Relaxed point defects in Lu2TiO5 (Cmcm)

Each is one defect in a periodic cell, named by the atoms that it adds and removes. Nearby atoms may have rearranged, and its site needn't be the most stable one. Unless it was free, the lattice is the bulk crystal's, which may come from another functional.

One interstitial Li atom (LiLu20O50Ti10, atomic moments summing to 0.9 μB), loosely relaxed in r2SCAN:
81
Lattice="0 0 -10.3109 0 10.754 0 10.0013 5.377 0" pbc="T T T"
Lu 1.998 6.927 -9.596
Lu 6.015 6.906 -9.631
Lu 10 6.915 -9.645
Lu 4.008 12.283 -9.648
Lu 7.985 12.28 -9.634
O 2.007 2.208 -9.394
O 4.018 7.622 -9.391
O 8.005 7.603 -9.4
O 5.996 12.987 -9.398
O 9.98 13 -9.391
O 1.986 4.848 -9.076
O 5.98 4.844 -9.072
O 3.743 10.233 -9.059
O 8.008 10.221 -9.073
O 0.252 10.234 -9.05
Li 2.001 10.278 -8.1
O 4 2.944 -7.758
Ti 1.989 3.518 -7.757
Ti 5.921 3.516 -7.752
O 6.002 8.313 -7.756
O 9.996 8.318 -7.757
O 7.999 13.693 -7.757
O 1.998 8.296 -7.742
Ti 4.105 8.809 -7.734
Ti 8.063 8.89 -7.75
Ti 9.885 14.187 -7.733
O 0.104 10.221 -6.461
O 3.867 10.221 -6.465
O 5.979 4.848 -6.43
O 1.998 4.852 -6.431
O 8.004 10.221 -6.427
O 1.999 2.219 -6.122
O 4.02 7.61 -6.103
O 8.007 7.611 -6.102
O 5.993 12.991 -6.11
O 9.978 12.989 -6.109
Lu 1.998 6.924 -5.9
Lu 6.019 6.907 -5.871
Lu 9.999 6.909 -5.873
Lu 4.001 12.284 -5.878
Lu 7.978 12.277 -5.874
Lu 2.005 3.857 -4.475
Lu 6.008 3.857 -4.467
Lu 0.013 9.231 -4.472
Lu 3.995 9.234 -4.473
Lu 8.006 9.232 -4.461
O 0.003 3.145 -4.233
O 4.003 3.145 -4.239
O 2.001 8.517 -4.245
O 5.998 8.529 -4.24
O 8.007 13.905 -4.24
O 0.028 0.541 -3.912
O 2.036 5.923 -3.91
O 6.046 5.926 -3.903
O 4.061 11.298 -3.916
O 8.034 11.303 -3.905
Ti 0.101 1.876 -2.599
O 1.981 2.437 -2.597
Ti 2.1 7.243 -2.596
Ti 6.095 7.261 -2.595
O 3.981 7.834 -2.598
O 7.973 7.836 -2.594
Ti 4.115 12.628 -2.602
Ti 8.109 12.637 -2.597
O 5.99 13.215 -2.598
O 9.991 13.211 -2.596
O 2.044 5.926 -1.277
O 6.037 5.926 -1.289
O 9.99 5.917 -1.289
O 4.089 11.292 -1.291
O 8.04 11.302 -1.29
O 4.003 3.145 -0.964
O 0.003 3.15 -0.96
O 1.999 8.514 -0.952
O 8.009 13.909 -0.953
O 5.995 8.53 -0.946
Lu 2.006 3.856 -0.726
Lu 6.009 3.856 -0.728
Lu 0.017 9.232 -0.714
Lu 3.99 9.232 -0.719
Lu 8.003 9.23 -0.727

One interstitial Li atom (LiLu40O100Ti20, charge +1), relaxed in r2SCAN:
161
Lattice="6.0008 -5.377 10.3109 6.0008 -5.377 -10.3109 14.0019 5.377 0" pbc="T T T"
Lu 10.012 -3.848 -9.62
O 12.005 -3.153 -9.365
O 20.243 -0.538 -9.023
Li 7.999 -5.852 -8.079
O 9.997 -2.44 -7.737
O 13.994 -2.413 -7.735
O 18.02 -2.4 -7.736
Ti 11.924 -1.856 -7.735
Ti 19.876 -1.944 -7.715
Ti 15.857 -1.844 -7.735
O 9.915 -5.921 -6.453
O 20.11 -0.541 -6.453
O 11.96 -0.544 -6.419
O 15.94 -0.534 -6.416
O 3.989 -3.152 -6.098
O 7.996 -3.17 -6.106
O 12.001 -3.148 -6.102
O 15.993 -3.133 -6.111
Lu 13.998 -3.852 -5.858
Lu 17.975 -3.853 -5.855
Lu 5.986 -3.846 -5.86
Lu 10.005 -3.848 -5.858
Lu 15.987 1.535 -5.865
Lu 10.003 -6.905 -4.448
Lu 8.001 -1.54 -4.44
Lu 12.004 -1.534 -4.442
Lu 16 -1.527 -4.441
Lu 20.006 -1.524 -4.45
O 5.999 -2.242 -4.225
O 10.001 -2.244 -4.225
O 14.003 -2.244 -4.218
O 18.003 -2.235 -4.236
O 22.005 -2.234 -4.247
O 5.965 -4.839 -3.89
O 10.029 -4.843 -3.896
O 13.986 -4.843 -3.89
O 17.972 -4.839 -3.894
O 12.013 0.539 -3.886
O 16.011 0.54 -3.883
O 10.003 -8.306 -2.592
Ti 6.001 -3.51 -2.577
Ti 10.019 -3.517 -2.578
Ti 14.006 -3.518 -2.577
Ti 17.993 -3.512 -2.579
Ti 21.993 -3.515 -2.59
O 4.004 -2.932 -2.568
O 7.999 -2.941 -2.581
O 11.999 -2.943 -2.579
O 16.003 -2.942 -2.582
O 20.004 -2.933 -2.593
Ti 11.997 1.864 -2.579
Ti 15.996 1.859 -2.57
O 14.002 2.441 -2.567
O 6.023 -4.837 -1.268
O 10.002 -4.846 -1.272
O 14.011 -4.849 -1.269
O 18.013 -4.838 -1.273
O 22.007 -4.834 -1.278
O 4.075 0.53 -1.263
O 7.996 0.536 -1.269
O 11.974 0.538 -1.264
O 15.991 0.548 -1.253
O 11.999 -7.623 -0.931
O 16.002 -7.624 -0.931
O 6.005 -2.236 -0.924
O 10.006 -2.248 -0.94
O 14.003 -2.247 -0.939
O 17.996 -2.238 -0.945
O 21.995 -2.24 -0.942
O 12.003 3.144 -0.922
O 16.004 3.138 -0.925
Lu 9.993 -6.917 -0.722
Lu 14.001 -6.92 -0.721
Lu 18.006 -6.911 -0.718
Lu 3.998 -1.535 -0.71
Lu 8.009 -1.535 -0.719
Lu 12.006 -1.538 -0.713
Lu 15.998 -1.526 -0.709
Lu 19.996 -1.535 -0.721
Lu 14.01 3.847 -0.709
Lu 11.982 -9.221 0.695
Lu 6.03 -3.853 0.7
Lu 10.013 -3.86 0.702
Lu 14.005 -3.86 0.706
Lu 17.993 -3.847 0.708
Lu 21.985 -3.841 0.705
Lu 8.002 1.527 0.698
Lu 11.981 1.527 0.699
Lu 16.006 1.547 0.734
O 9.986 -8.532 0.94
O 4.029 -3.138 0.945
O 8.017 -3.14 0.949
O 12.007 -3.147 0.939
O 15.997 -3.136 0.936
O 19.99 -3.135 0.933
O 13.982 2.241 0.949
O 13.998 -8.565 0.953
O 9.995 2.246 0.952
O 9.996 -5.93 1.26
O 13.985 -5.941 1.258
O 17.961 -5.922 1.258
O 21.947 -5.91 1.257
O 3.752 -0.541 1.289
O 8.055 -0.539 1.259
O 12.039 -0.542 1.263
O 16.013 -0.532 1.268
O 20.001 -0.541 1.262
O 11.991 -7.825 2.573
Ti 9.981 -7.247 2.576
Ti 13.964 -7.249 2.577
O 5.991 -2.408 2.574
O 10.011 -2.425 2.576
O 14.001 -2.431 2.576
O 17.995 -2.435 2.576
O 21.989 -2.436 2.576
Ti 4.131 -1.948 2.596
Ti 8.147 -1.853 2.577
Ti 12.082 -1.859 2.576
Ti 16.033 -1.857 2.577
Ti 20.001 -1.861 2.576
O 16.008 2.928 2.58
O 10.002 -5.929 3.891
O 13.986 -5.934 3.89
O 8.063 -0.542 3.897
O 12.036 -0.542 3.891
O 16.013 -0.533 3.886
O 19.998 -0.542 3.892
O 4.027 -3.148 4.203
O 8.016 -3.141 4.204
O 12.006 -3.146 4.215
O 15.998 -3.135 4.217
O 19.992 -3.136 4.22
O 13.981 2.231 4.2
Lu 14.005 -3.856 4.446
Lu 17.994 -3.846 4.446
Lu 16.005 1.545 4.42
Lu 6.034 -3.856 4.454
Lu 10.013 -3.86 4.451
Lu 9.994 -6.92 5.872
Lu 8.009 -1.538 5.875
Lu 12.005 -1.538 5.867
Lu 16 -1.525 5.863
Lu 19.997 -1.538 5.873
O 10.007 -2.25 6.095
O 6.004 -2.24 6.078
O 14.004 -2.244 6.092
O 17.996 -2.238 6.098
O 21.996 -2.243 6.094
O 6.031 -4.84 6.42
O 9.988 -4.848 6.424
O 14.009 -4.846 6.42
O 15.993 0.55 6.405
Ti 5.996 -3.514 7.729
Ti 10.026 -3.522 7.729
Ti 14.012 -3.517 7.729
O 7.998 -2.948 7.739
O 12 -2.942 7.731
O 16.002 -2.941 7.735
O 5.932 -4.842 9.041
O 14.005 -2.242 9.371
Lu 16.002 -1.525 9.593
